Relaxed structures from a DFT study of these cases:
- tricarbonyl(2,3-dimethylbutadiene)ruthenium adsorbed on a full inhibitor layer of bis(dimethylamino)dimethylsilane (bound by SiMe2(NMe2)2 + H* → SiC4H12N* + C2H7N; 0.7 per nm²) on methylated amorphous SiO2 (a model of SiOCH), with 2.8 Si-CH3 and 1.4 OH per nm²
- the reaction [C4H12NSi]* + Ru(dmbd)(CO)3 → [C4H12NSi]Ru(dmbd)(CO)2* + CO (Ru(dmbd)(CO)3 = tricarbonyl(2,3-dimethylbutadiene)ruthenium) at a full inhibitor layer of bis(dimethylamino)dimethylsilane (bound by SiMe2(NMe2)2 + H* → SiC4H12N* + C2H7N; 0.7 per nm²) on methylated amorphous SiO2 (a model of SiOCH), with 2.8 Si-CH3 and 1.4 OH per nm²
- the reaction Ru(dmbd)(CO)3 → Ru(dmbd)(CO)2* + CO (Ru(dmbd)(CO)3 = tricarbonyl(2,3-dimethylbutadiene)ruthenium) at a full inhibitor layer of bis(dimethylamino)dimethylsilane (bound by SiMe2(NMe2)2 + H* → SiC4H12N* + C2H7N; 0.7 per nm²) on methylated amorphous SiO2 (a model of SiOCH), with 2.8 Si-CH3 and 1.4 OH per nm²
- the reaction O-H* + Ru(dmbd)(CO)3 → O-Ru(CO)3(dmbd·H)* (Ru(dmbd)(CO)3 = tricarbonyl(2,3-dimethylbutadiene)ruthenium) at a full inhibitor layer of bis(dimethylamino)dimethylsilane (bound by SiMe2(NMe2)2 + H* → SiC4H12N* + C2H7N; 0.7 per nm²) on methylated amorphous SiO2 (a model of SiOCH), with 2.8 Si-CH3 and 1.4 OH per nm²

They can include metastable forms and reference structures, such as a clean host or a free molecule. Learned potentials proposed many of the starting structures, and made any amorphous part.

A slab (C17H41NO59RuSi30), relaxed in r2SCAN+rVV10 with the first 34 atoms held:
149
Lattice="12.0481 0 0 -0.1842 12.0409 0 0 0 30" pbc="T T F"
H 6.495 8.504 6
H 1.397 2.37 6.221
H 5.891 4.253 6.189
H 11.44 11.547 6.235
O 0.269 11.591 6.618
O 0.771 2.226 6.933
O 8.161 3.645 7.092
H 10.633 4.226 7.212
Si 6.606 3.958 7.436
Si 6.571 8.685 7.449
Si 0.771 0.764 7.654
O 7.192 10.182 7.744
H 2.94 4.14 7.884
Si 9.444 3.98 8.027
O 5.941 2.668 8.148
O 7.549 7.546 8.092
O 5.076 8.57 8.086
O 2.237 0.405 8.21
O 6.488 5.182 8.481
O 9.145 0.083 8.704
O 11.695 0.874 8.784
O 9.067 5.368 8.81
O 3.884 10.753 8.875
O 9.703 2.679 8.951
Si 7.654 6.183 8.968
Si 7.948 10.878 9.001
Si 3.326 0.06 9.346
Si 10.2 1.178 9.301
Si 4.285 9.267 9.312
O 8.806 9.659 9.647
O 2.968 8.441 9.835
O 6.863 11.426 10.101
O 5.329 9.28 10.562
O 2.308 11.819 10.685
Si 3.027 4.312 9.32
O 3.104 5.909 9.398
O 4.471 1.157 9.655
Si 5.354 2.509 9.653
O 4.37 3.73 9.996
O 1.796 3.68 10.162
Si 2.882 7.006 10.529
O 7.366 6.376 10.561
O 6.534 2.621 10.756
O 10.304 1.081 10.908
O 1.408 6.755 11.145
Si 9.194 9.468 11.221
O 11.697 3.26 11.475
O 10.663 10.033 11.53
O 4.137 7.014 11.566
O 9.012 3.186 11.739
Si 1.256 3.346 11.652
O 9.005 7.954 11.729
Si 7.096 11.477 11.71
Si 10.419 2.374 11.887
Si 4.967 8.387 11.902
Si 7.573 2.461 11.978
Si 7.69 7.033 12.007
Si 1.987 0.306 12.128
O 7.877 0.877 12.102
O 8.184 10.368 12.095
O 1.944 1.953 12.183
O 0.291 11.865 12.355
O 6.413 7.955 12.465
Si 1.064 6.199 12.623
O 1.533 4.622 12.656
O 5.86 11.205 12.715
Si 11.36 10.685 12.836
O 3.965 9.227 12.852
O 11.566 6.412 13.071
O 2.725 11.605 13.246
O 7.966 6.035 13.263
O 10.689 1.924 13.408
O 7.04 2.907 13.439
O 0.161 9.459 13.455
O 1.869 7.229 13.603
Si 3.343 10.26 13.937
O 10.3 11.377 13.88
Si 1.102 8.48 14.341
Si 5.938 11.3 14.368
Si 10.194 0.835 14.494
H 10.879 4.225 14.593
Si 11.089 6.633 14.648
H 7.909 9.777 14.56
O 6.074 0.826 14.737
O 9.627 7.338 14.73
H 6.286 8.166 14.726
O 8.658 1.223 14.841
Si 7.203 1.986 14.791
H 2.709 2.062 14.866
H 0.969 2.37 14.937
Si 8.195 6.505 14.856
O 2.273 9.459 14.875
O 4.543 10.68 14.918
H 5.864 6.534 15.191
C 7.336 10.439 15.205
H 0.355 4.72 15.323
C 11.326 4.918 15.31
C 6.602 7.333 15.337
O 0.084 7.717 15.355
C 1.844 2.113 15.534
H 8.025 11.156 15.643
O 11.017 1.015 15.86
O 8.497 5.455 16.045
H 6.912 9.855 16.018
N 1.655 0.83 16.195
H 2.027 2.934 16.25
H 5.732 3.235 16.18
H 11.451 10.191 16.203
H 3.717 0.461 16.301
C 6.782 2.945 16.277
H 10.916 4.672 16.282
H 7.379 3.845 16.376
H 6.551 7.618 16.386
Si 0.122 0.456 16.887
C 2.84 0.455 16.952
C 11.777 10.666 17.13
H 6.867 2.321 17.167
H 6.39 5.435 17.437
H 2.557 11.487 17.356
H 0.645 10.168 17.451
H 3.042 1.147 17.788
H 8.869 4.105 17.8
C 10.866 6.297 17.923
C 8.596 7.884 17.87
O 8.462 9.02 17.863
H 11.008 10.469 17.882
Ru 8.863 6.071 18.011
O -0.1 6.479 18.226
H 11.948 2.445 18.348
H 9.104 2.534 18.329
C 6.815 5.649 18.42
C 11.911 1.362 18.502
C 8.88 3.521 18.752
H 6.278 6.51 18.825
H 10.951 1.115 18.961
H 0.646 1.103 19.219
H 4.518 4.555 19.312
H 9.738 3.766 19.383
C 6.651 4.479 19.351
C 7.573 3.512 19.494
H 7.376 1.39 19.723
C 8.981 6.349 19.858
C 5.322 4.478 20.05
C 7.434 2.289 20.349
H 5.141 3.593 20.654
H 5.232 5.358 20.695
H 8.316 2.163 20.984
H 6.559 2.306 20.993
O 9.019 6.539 20.985

A slab (C8H31NO56Si30), relaxed in r2SCAN+rVV10 with the first 34 atoms held:
126
Lattice="12.0481 0 0 -0.1842 12.0409 0 0 0 27.5" pbc="T T F"
H 6.495 8.504 6
H 1.397 2.37 6.221
H 5.891 4.253 6.189
H 11.44 11.547 6.235
O 0.269 11.591 6.618
O 0.771 2.226 6.933
O 8.161 3.645 7.092
H 10.633 4.226 7.212
Si 6.606 3.958 7.436
Si 6.571 8.685 7.449
Si 0.771 0.764 7.654
O 7.192 10.182 7.743
H 2.94 4.14 7.884
Si 9.444 3.98 8.027
O 5.941 2.668 8.148
O 7.549 7.546 8.092
O 5.076 8.57 8.086
O 2.237 0.405 8.21
O 6.488 5.182 8.481
O 9.145 0.083 8.704
O 11.695 0.874 8.784
O 9.067 5.368 8.81
O 3.884 10.753 8.875
O 9.703 2.679 8.951
Si 7.654 6.183 8.968
Si 7.948 10.878 9
Si 3.326 0.06 9.347
Si 10.2 1.178 9.301
Si 4.285 9.267 9.312
O 8.806 9.659 9.647
O 2.968 8.441 9.835
O 6.863 11.426 10.101
O 5.329 9.28 10.562
O 2.308 11.819 10.685
Si 3.013 4.3 9.33
O 3.009 5.895 9.47
O 4.473 1.164 9.662
Si 5.365 2.516 9.669
O 4.38 3.745 9.99
O 1.797 3.605 10.15
O 7.304 6.468 10.515
Si 2.849 7.025 10.583
O 6.535 2.634 10.809
O 10.325 1.087 10.904
Si 9.207 9.484 11.213
O 1.41 6.791 11.299
O 11.728 3.258 11.548
O 10.685 10.032 11.482
O 4.137 7.031 11.582
Si 1.3 3.315 11.666
O 9.019 7.971 11.72
Si 7.096 11.467 11.713
Si 10.467 2.33 11.931
O 9.041 3.155 11.876
Si 4.966 8.403 11.918
Si 7.577 2.415 12.036
Si 7.672 7.097 11.95
Si 2.013 0.295 12.135
O 7.93 0.85 12.056
O 8.184 10.357 12.097
O 1.975 1.93 12.205
O 0.323 11.835 12.342
O 6.408 7.972 12.518
O 1.688 4.57 12.65
O 5.869 11.261 12.743
Si 1.161 6.117 12.762
Si 11.442 10.606 12.788
O 3.967 9.248 12.863
O 7.994 5.965 13.031
O 0.286 9.351 13.276
O 2.757 11.623 13.256
O 10.763 1.812 13.418
O 11.701 6.12 13.37
O 7.066 2.754 13.538
H 9.217 3.896 13.74
O 1.934 7.165 13.753
O 10.415 11.234 13.894
Si 3.354 10.282 13.957
Si 1.14 8.479 14.344
Si 5.973 11.236 14.407
Si 10.319 0.694 14.504
O 9.171 4.288 14.622
Si 8.497 5.778 14.57
H 7.068 9.109 14.723
H 8.288 10.375 14.716
O 8.761 0.987 14.808
O 6.212 0.72 14.93
Si 7.374 1.852 14.901
H 2.831 2.07 14.908
Si 11.291 6.496 14.941
O 9.7 6.825 14.944
O 2.265 9.501 14.884
O 4.544 10.689 14.945
H 1.109 2.452 15.035
C 7.285 10.127 15.051
H 6.232 5.456 15.432
O 0.056 7.867 15.38
C 1.995 2.172 15.608
C 7.098 6.048 15.728
H 6.809 7.101 15.704
O 11.158 0.902 15.839
H 11.376 4.2 15.819
H 0.838 5.084 16.127
C 11.796 5.164 16.103
H 7.26 10.147 16.144
N 1.776 0.917 16.307
H 2.236 3.002 16.294
H 3.829 0.507 16.408
C 7.247 2.755 16.492
H 6.335 3.35 16.543
H 8.104 3.395 16.686
H 7.359 5.799 16.757
H 0.387 10.205 16.851
Si 0.229 0.613 17.007
C 2.954 0.514 17.061
H 11.463 5.404 17.116
H 7.189 1.998 17.278
H 2.646 11.545 17.455
C -0.05 10.891 17.577
H 10.955 10.601 17.723
H 3.172 1.193 17.903
H 11.883 2.822 18.038
C 11.857 1.788 18.39
H 0.464 10.744 18.53
H 10.858 1.597 18.789
H 0.519 1.698 19.215

A slab (C16H41NO58RuSi30), relaxed in r2SCAN+rVV10 with the first 34 atoms held:
147
Lattice="12.0481 0 0 -0.1842 12.0409 0 0 0 30" pbc="T T F"
H 6.495 8.504 6
H 1.397 2.37 6.221
H 5.891 4.253 6.189
H 11.44 11.547 6.235
O 0.269 11.591 6.618
O 0.771 2.226 6.933
O 8.161 3.645 7.092
H 10.633 4.226 7.212
Si 6.606 3.958 7.436
Si 6.571 8.685 7.449
Si 0.771 0.764 7.654
O 7.192 10.182 7.744
H 2.94 4.14 7.884
Si 9.444 3.98 8.027
O 5.941 2.668 8.148
O 7.549 7.546 8.092
O 5.076 8.57 8.086
O 2.237 0.405 8.21
O 6.488 5.182 8.481
O 9.145 0.083 8.704
O 11.695 0.874 8.784
O 9.067 5.368 8.81
O 3.884 10.753 8.875
O 9.703 2.679 8.951
Si 7.654 6.183 8.968
Si 7.948 10.878 9.001
Si 3.326 0.06 9.346
Si 10.2 1.178 9.301
Si 4.285 9.267 9.312
O 8.806 9.659 9.647
O 2.968 8.441 9.835
O 6.863 11.426 10.101
O 5.329 9.28 10.562
O 2.308 11.819 10.685
Si 3.022 4.294 9.328
O 3.027 5.889 9.459
O 4.473 1.162 9.66
Si 5.37 2.51 9.673
O 4.388 3.743 9.992
O 1.806 3.595 10.142
O 7.316 6.447 10.523
Si 2.852 7.02 10.566
O 6.526 2.612 10.827
O 10.312 1.078 10.902
O 1.393 6.799 11.242
Si 9.192 9.489 11.217
O 11.707 3.259 11.495
O 10.662 10.038 11.515
Si 1.275 3.309 11.647
O 4.126 7.03 11.582
O 9.023 7.971 11.71
Si 7.075 11.469 11.717
Si 10.454 2.334 11.913
O 9.026 3.155 11.855
Si 4.969 8.394 11.918
Si 7.688 7.088 11.952
Si 1.987 0.282 12.128
O 7.93 0.838 12.086
Si 7.574 2.403 12.053
O 8.144 10.337 12.097
O 1.936 1.92 12.202
O 0.306 11.806 12.346
O 6.407 7.94 12.511
O 1.634 4.583 12.619
Si 1.107 6.132 12.694
O 5.827 11.288 12.727
Si 11.395 10.616 12.833
O 3.988 9.233 12.888
O 8.067 5.992 13.053
O 11.623 6.178 13.252
O 2.712 11.589 13.251
O 10.762 1.842 13.399
O 0.174 9.345 13.398
O 7.103 2.763 13.565
H 9.197 3.858 13.737
O 1.868 7.164 13.71
O 10.378 11.283 13.912
Si 3.335 10.264 13.962
Si 1.094 8.45 14.382
Si 5.935 11.251 14.394
Si 10.375 0.753 14.54
O 9.238 4.283 14.604
Si 8.51 5.743 14.598
H 6.984 9.086 14.612
H 8.218 10.347 14.685
O 6.267 0.718 14.933
O 8.834 1.067 14.906
H 1.799 1.411 14.892
Si 7.409 1.866 14.943
Si 11.347 6.35 14.879
O 2.249 9.462 14.88
O 4.492 10.751 14.95
C 7.21 10.084 14.993
O 9.751 6.753 15.081
H 2.665 2.918 15.186
H 1.057 4.801 15.394
H 6.267 5.286 15.351
O 0.069 7.727 15.433
H 11.553 3.984 15.529
H 6.668 6.987 15.555
O 11.385 0.962 15.744
C 2.338 1.977 15.653
C 0.027 4.913 15.748
C 7.052 5.972 15.676
H 3.242 1.41 15.924
H 7.168 10.061 16.083
C 7.228 2.772 16.526
H 6.267 3.281 16.604
H 8.028 3.482 16.714
H 7.26 5.806 16.735
H 1.167 11.011 16.738
N 1.47 2.238 16.782
H 0.068 5.049 16.826
C 9.879 9.777 16.802
O 9.582 10.888 16.908
Si 0.203 1.128 17.137
Ru 10.132 7.931 17.21
H 7.257 2.011 17.311
H 9.906 5.225 17.254
H 7.593 8.1 17.268
H 2.469 3.972 17.412
C 0.71 11.505 17.6
C 2.119 3.013 17.816
H -0.034 10.83 18.021
C 10.02 5.955 18.074
C 8.28 8.051 18.129
H 2.996 2.501 18.243
H 10.863 2.866 18.207
H 1.497 11.634 18.349
C 11.142 1.836 18.443
H 10.227 1.241 18.494
H 1.426 3.233 18.629
H 10.932 5.64 18.602
H 8.144 8.991 18.677
C 10.888 8.364 18.778
C 8.834 5.852 18.988
C 7.973 6.878 19.003
H 8.67 3.717 19.135
H 5.85 7.149 19.124
H 11.594 1.825 19.437
C 8.712 4.594 19.791
C 6.703 6.979 19.79
O 11.351 8.616 19.804
H 9.598 4.458 20.419
H 7.835 4.574 20.436
H 6.494 6.089 20.381
H 6.736 7.837 20.469

A slab (C8H31NO56Si30), relaxed in r2SCAN+rVV10 with the first 34 atoms held:
126
Lattice="12.0481 0 0 -0.1842 12.0409 0 0 0 27.5" pbc="T T F"
H 6.495 8.504 6
H 1.397 2.37 6.221
H 5.891 4.253 6.189
H 11.44 11.547 6.235
O 0.269 11.591 6.618
O 0.771 2.226 6.933
O 8.161 3.645 7.092
H 10.633 4.226 7.212
Si 6.606 3.958 7.436
Si 6.571 8.685 7.449
Si 0.771 0.764 7.654
O 7.192 10.182 7.743
H 2.94 4.14 7.884
Si 9.444 3.98 8.027
O 5.941 2.668 8.148
O 7.549 7.546 8.092
O 5.076 8.57 8.086
O 2.237 0.405 8.21
O 6.488 5.182 8.481
O 9.145 0.083 8.704
O 11.695 0.874 8.784
O 9.067 5.368 8.81
O 3.884 10.753 8.875
O 9.703 2.679 8.951
Si 7.654 6.183 8.968
Si 7.948 10.878 9
Si 3.326 0.06 9.347
Si 10.2 1.178 9.301
Si 4.285 9.267 9.312
O 8.806 9.659 9.647
O 2.968 8.441 9.835
O 6.863 11.426 10.101
O 5.329 9.28 10.562
O 2.308 11.819 10.685
Si 3.017 4.299 9.33
O 3.012 5.893 9.469
O 4.472 1.164 9.661
Si 5.367 2.514 9.67
O 4.386 3.747 9.989
O 1.805 3.598 10.149
O 7.305 6.463 10.516
Si 2.848 7.024 10.58
O 6.532 2.623 10.816
O 10.323 1.087 10.902
Si 9.201 9.482 11.214
O 1.404 6.792 11.288
O 11.725 3.263 11.529
O 10.677 10.032 11.485
O 4.133 7.033 11.584
Si 1.296 3.315 11.663
O 9.019 7.967 11.718
Si 7.092 11.468 11.715
Si 10.463 2.339 11.918
O 9.036 3.161 11.857
Si 4.969 8.401 11.918
Si 7.58 2.411 12.039
Si 7.675 7.091 11.951
Si 2.003 0.296 12.131
O 7.936 0.846 12.066
O 8.171 10.348 12.097
O 1.966 1.93 12.213
O 0.312 11.837 12.331
O 6.408 7.963 12.517
O 1.681 4.574 12.642
O 5.863 11.27 12.745
Si 1.153 6.121 12.75
Si 11.43 10.614 12.789
O 3.979 9.249 12.87
O 8.002 5.961 13.033
O 0.274 9.363 13.289
O 2.734 11.616 13.259
O 10.752 1.831 13.406
O 11.693 6.128 13.356
O 7.088 2.755 13.546
O 1.927 7.171 13.738
H 9.225 3.886 13.759
O 10.403 11.251 13.888
Si 3.354 10.282 13.956
Si 1.132 8.479 14.342
Si 5.966 11.246 14.411
Si 10.345 0.717 14.506
O 9.171 4.285 14.638
Si 8.498 5.775 14.575
H 7.081 9.115 14.677
H 8.28 10.399 14.746
O 6.238 0.725 14.936
O 8.794 1.013 14.859
Si 7.394 1.861 14.917
Si 11.294 6.485 14.934
O 2.265 9.496 14.88
O 4.529 10.719 14.95
O 9.704 6.815 14.954
C 7.272 10.124 15.048
H 6.229 5.455 15.43
O 0.059 7.855 15.38
C 7.092 6.055 15.722
H 6.797 7.106 15.68
O 11.281 0.922 15.776
H 11.459 4.164 15.756
H 2.828 0.873 15.892
H 0.875 5.108 16.099
C 11.831 5.14 16.068
H 7.22 10.105 16.14
C 7.235 2.772 16.502
H 6.326 3.373 16.529
H 8.091 3.406 16.715
H 2.085 11.414 16.657
C 2.531 0.413 16.846
H 7.347 5.823 16.756
H 0.101 10.255 16.777
H 2.068 3.051 16.863
H 11.483 5.338 17.085
Si 11.858 0.599 17.295
H 7.151 2.019 17.289
H 10.524 10.47 17.398
H 3.413 0.42 17.498
N 1.428 1.122 17.474
C 11.56 10.799 17.518
C 1.777 2.498 17.769
H 10.682 2.589 18.195
H 0.942 3.024 18.231
H 9.744 1.121 18.416
C 10.755 1.533 18.464
H 2.627 2.536 18.462
H -0.146 10.489 18.507
H 11.096 1.466 19.499

A slab (C17H41NO59RuSi30), relaxed in r2SCAN+rVV10 with the first 34 atoms held:
149
Lattice="12.0481 0 0 -0.1842 12.0409 0 0 0 30" pbc="T T F"
H 6.495 8.504 6
H 1.397 2.37 6.221
H 5.891 4.253 6.189
H 11.44 11.547 6.236
O 0.269 11.591 6.618
O 0.771 2.226 6.933
O 8.161 3.645 7.092
H 10.633 4.226 7.212
Si 6.606 3.958 7.436
Si 6.571 8.685 7.449
Si 0.771 0.764 7.654
O 7.192 10.182 7.744
H 2.94 4.14 7.884
Si 9.444 3.98 8.027
O 5.941 2.668 8.148
O 7.549 7.546 8.092
O 5.076 8.57 8.086
O 2.237 0.405 8.21
O 6.488 5.182 8.481
O 9.145 0.083 8.704
O 11.695 0.874 8.784
O 9.067 5.368 8.81
O 3.884 10.753 8.875
O 9.703 2.679 8.951
Si 7.654 6.183 8.968
Si 7.948 10.878 9.001
Si 3.326 0.06 9.346
Si 10.2 1.178 9.301
Si 4.285 9.267 9.312
O 8.806 9.659 9.647
O 2.968 8.441 9.835
O 6.863 11.426 10.101
O 5.329 9.28 10.562
O 2.308 11.819 10.685
Si 3.017 4.3 9.329
O 3.015 5.894 9.466
O 4.472 1.164 9.662
Si 5.366 2.514 9.669
O 4.383 3.745 9.991
O 1.8 3.603 10.146
O 7.308 6.461 10.517
Si 2.848 7.023 10.579
O 6.533 2.625 10.811
O 10.324 1.087 10.903
Si 9.198 9.483 11.215
O 1.404 6.788 11.283
O 11.724 3.261 11.532
O 10.674 10.034 11.49
O 4.133 7.032 11.583
Si 1.293 3.317 11.659
O 9.02 7.968 11.719
Si 7.092 11.472 11.715
Si 10.462 2.337 11.923
O 9.038 3.162 11.858
Si 4.972 8.398 11.916
Si 7.581 2.415 12.035
Si 7.677 7.088 11.954
Si 2 0.296 12.129
O 7.939 0.849 12.061
O 8.167 10.348 12.098
O 1.967 1.932 12.206
O 0.308 11.842 12.333
O 6.41 7.961 12.516
O 1.678 4.572 12.642
Si 1.15 6.121 12.748
O 5.859 11.284 12.743
Si 11.425 10.618 12.794
O 3.985 9.251 12.865
O 8.008 5.963 13.039
O 0.271 9.371 13.3
O 2.73 11.613 13.254
O 10.751 1.834 13.416
O 11.693 6.13 13.358
O 7.081 2.762 13.537
O 1.928 7.172 13.73
H 9.223 3.894 13.767
Si 3.355 10.281 13.948
O 10.395 11.258 13.888
Si 1.135 8.477 14.341
O 4.219 3.677 14.431
Si 5.956 11.264 14.409
Si 10.321 0.72 14.508
O 9.159 4.284 14.649
Si 8.496 5.78 14.585
H 7.05 9.13 14.695
H 8.265 10.399 14.746
O 8.768 1.014 14.848
C 3.586 2.814 14.783
O 6.214 0.745 14.932
Si 7.376 1.877 14.914
Si 11.299 6.483 14.94
O 2.277 9.485 14.874
O 4.521 10.732 14.945
O 9.71 6.815 14.959
C 7.256 10.14 15.054
H 6.22 5.494 15.432
O 0.066 7.855 15.384
H 1.692 0.406 15.689
H 11.448 4.163 15.741
C 7.094 6.074 15.731
H 6.821 7.131 15.701
O 11.226 0.917 15.808
H 0.883 5.083 16.077
C 11.838 5.129 16.061
H 7.204 10.132 16.146
C 7.208 2.791 16.495
H 6.307 3.403 16.506
C 1.906 0.014 16.691
H 1.225 2.531 16.652
H 8.065 3.417 16.723
H 1.534 10.986 16.706
H 7.343 5.828 16.764
H 11.347 10.062 16.81
H 2.961 0.187 16.901
H 9.694 10.632 16.957
H 11.507 5.318 17.085
H 7.103 2.042 17.284
H 3.502 9.948 17.326
Si 11.395 0.429 17.392
C 10.689 10.692 17.412
N 1.081 0.688 17.71
C 1.404 2.132 17.657
H 2.457 2.272 17.907
H 10.278 2.553 17.867
H 4.478 11.197 18.106
H 1.359 9.388 18.224
C 3.942 10.261 18.27
C 10.353 1.597 18.39
H 0.803 2.684 18.377
H 10.633 10.265 18.41
H 9.343 1.193 18.493
H 4.688 9.507 18.545
C 1.608 9.753 19.217
H 10.734 1.777 19.394
C 2.917 10.338 19.364
Ru 1.291 11.85 19.847
H 5.119 0.093 19.989
H 1.211 9.126 20.009
C 11.589 11.637 20.456
C 1.76 1.516 20.572
C 3.195 10.982 20.591
C 4.492 11.678 20.875
O 10.592 11.404 20.995
O 1.96 2.527 21.093
H 5.218 10.965 21.279
H 4.535 0.414 21.626
C 2.133 10.931 21.572
H 1.659 9.976 21.781
H 2.274 11.536 22.462

A slab (C16H41NO58RuSi30), relaxed in r2SCAN+rVV10 with the first 34 atoms held:
147
Lattice="12.0481 0 0 -0.1842 12.0409 0 0 0 30" pbc="T T F"
H 6.495 8.504 6
H 1.397 2.37 6.221
H 5.891 4.253 6.189
H 11.44 11.547 6.236
O 0.269 11.591 6.618
O 0.771 2.226 6.933
O 8.161 3.645 7.092
H 10.633 4.226 7.212
Si 6.606 3.958 7.436
Si 6.571 8.685 7.449
Si 0.771 0.764 7.654
O 7.192 10.182 7.744
H 2.94 4.14 7.884
Si 9.444 3.98 8.027
O 5.941 2.668 8.148
O 7.549 7.546 8.092
O 5.076 8.57 8.086
O 2.237 0.405 8.21
O 6.488 5.182 8.481
O 9.145 0.083 8.704
O 11.695 0.874 8.784
O 9.067 5.368 8.81
O 3.884 10.753 8.875
O 9.703 2.679 8.951
Si 7.654 6.183 8.968
Si 7.948 10.878 9.001
Si 3.326 0.06 9.346
Si 10.2 1.178 9.301
Si 4.285 9.267 9.312
O 8.806 9.659 9.647
O 2.968 8.441 9.835
O 6.863 11.426 10.101
O 5.329 9.28 10.562
O 2.308 11.819 10.685
Si 3.015 4.298 9.33
O 3.008 5.893 9.467
O 4.471 1.165 9.661
Si 5.366 2.515 9.669
O 4.385 3.747 9.989
O 1.804 3.596 10.15
O 7.308 6.461 10.517
Si 2.846 7.023 10.579
O 6.533 2.623 10.811
O 10.324 1.089 10.903
Si 9.2 9.482 11.215
O 1.403 6.791 11.287
O 11.725 3.263 11.533
O 10.674 10.034 11.49
O 4.134 7.029 11.58
Si 1.296 3.316 11.665
O 9.02 7.968 11.719
Si 7.092 11.47 11.715
Si 10.461 2.341 11.921
O 9.035 3.162 11.859
Si 4.971 8.396 11.914
Si 7.578 2.414 12.037
Si 7.678 7.088 11.953
Si 2.001 0.296 12.13
O 7.936 0.848 12.065
O 8.169 10.348 12.098
O 1.965 1.93 12.215
O 0.309 11.841 12.335
O 6.41 7.96 12.516
O 1.68 4.574 12.644
O 5.86 11.276 12.742
Si 1.15 6.121 12.751
Si 11.424 10.619 12.795
O 3.981 9.246 12.862
O 8.006 5.962 13.038
O 0.269 9.372 13.303
O 2.732 11.611 13.254
O 10.748 1.837 13.413
O 11.693 6.129 13.363
O 7.073 2.761 13.539
O 1.926 7.173 13.734
H 9.225 3.892 13.776
Si 3.356 10.276 13.946
O 10.394 11.261 13.888
Si 1.133 8.478 14.344
Si 5.961 11.255 14.408
Si 10.32 0.725 14.506
Si 8.494 5.782 14.585
O 9.155 4.286 14.655
H 7.068 9.124 14.685
H 8.273 10.402 14.752
O 6.218 0.733 14.933
O 8.77 1.022 14.853
Si 7.369 1.874 14.915
Si 11.296 6.487 14.943
O 2.276 9.485 14.876
O 4.525 10.72 14.942
O 9.707 6.819 14.956
C 7.264 10.133 15.052
H 6.218 5.496 15.436
O 0.063 7.858 15.387
H 1.687 0.339 15.632
H 11.448 4.169 15.748
C 7.092 6.077 15.731
H 6.818 7.134 15.699
O 11.235 0.926 15.799
H 0.869 5.099 16.111
C 11.825 5.138 16.074
H 7.206 10.118 16.143
H 1.307 2.521 16.477
C 7.191 2.788 16.495
H 6.272 3.374 16.507
C 1.931 0.009 16.65
H 8.031 3.437 16.719
H 1.556 10.984 16.732
H 2.994 0.185 16.818
H 7.342 5.834 16.764
H 11.372 10.114 16.867
H 11.472 5.326 17.09
H 9.725 10.688 17.066
H 7.107 2.039 17.286
Si 11.445 0.492 17.391
H 3.57 10.007 17.352
C 1.484 2.182 17.505
C 10.737 10.757 17.481
N 1.141 0.749 17.648
H 2.54 2.322 17.746
H 10.318 2.624 17.809
H 4.555 11.306 18.034
H 0.893 2.788 18.188
H 1.46 9.476 18.335
C 4.031 10.378 18.265
C 10.439 1.7 18.38
H 10.719 10.353 18.491
H 9.443 1.289 18.564
H 4.79 9.646 18.566
H 10.874 1.941 19.348
C 1.729 9.9 19.299
C 3.032 10.509 19.378
H 5.207 0.348 19.842
Ru 1.398 12.025 19.819
H 1.361 9.314 20.135
C 1.836 1.732 20.453
C 11.71 11.809 20.471
C 3.332 11.23 20.556
C 4.627 11.958 20.762
O 2.012 2.775 20.918
O 10.727 11.582 21.038
H 5.383 11.273 21.16
H 4.685 0.718 21.49
C 2.297 11.218 21.568
H 1.847 10.268 21.844
H 2.45 11.874 22.418
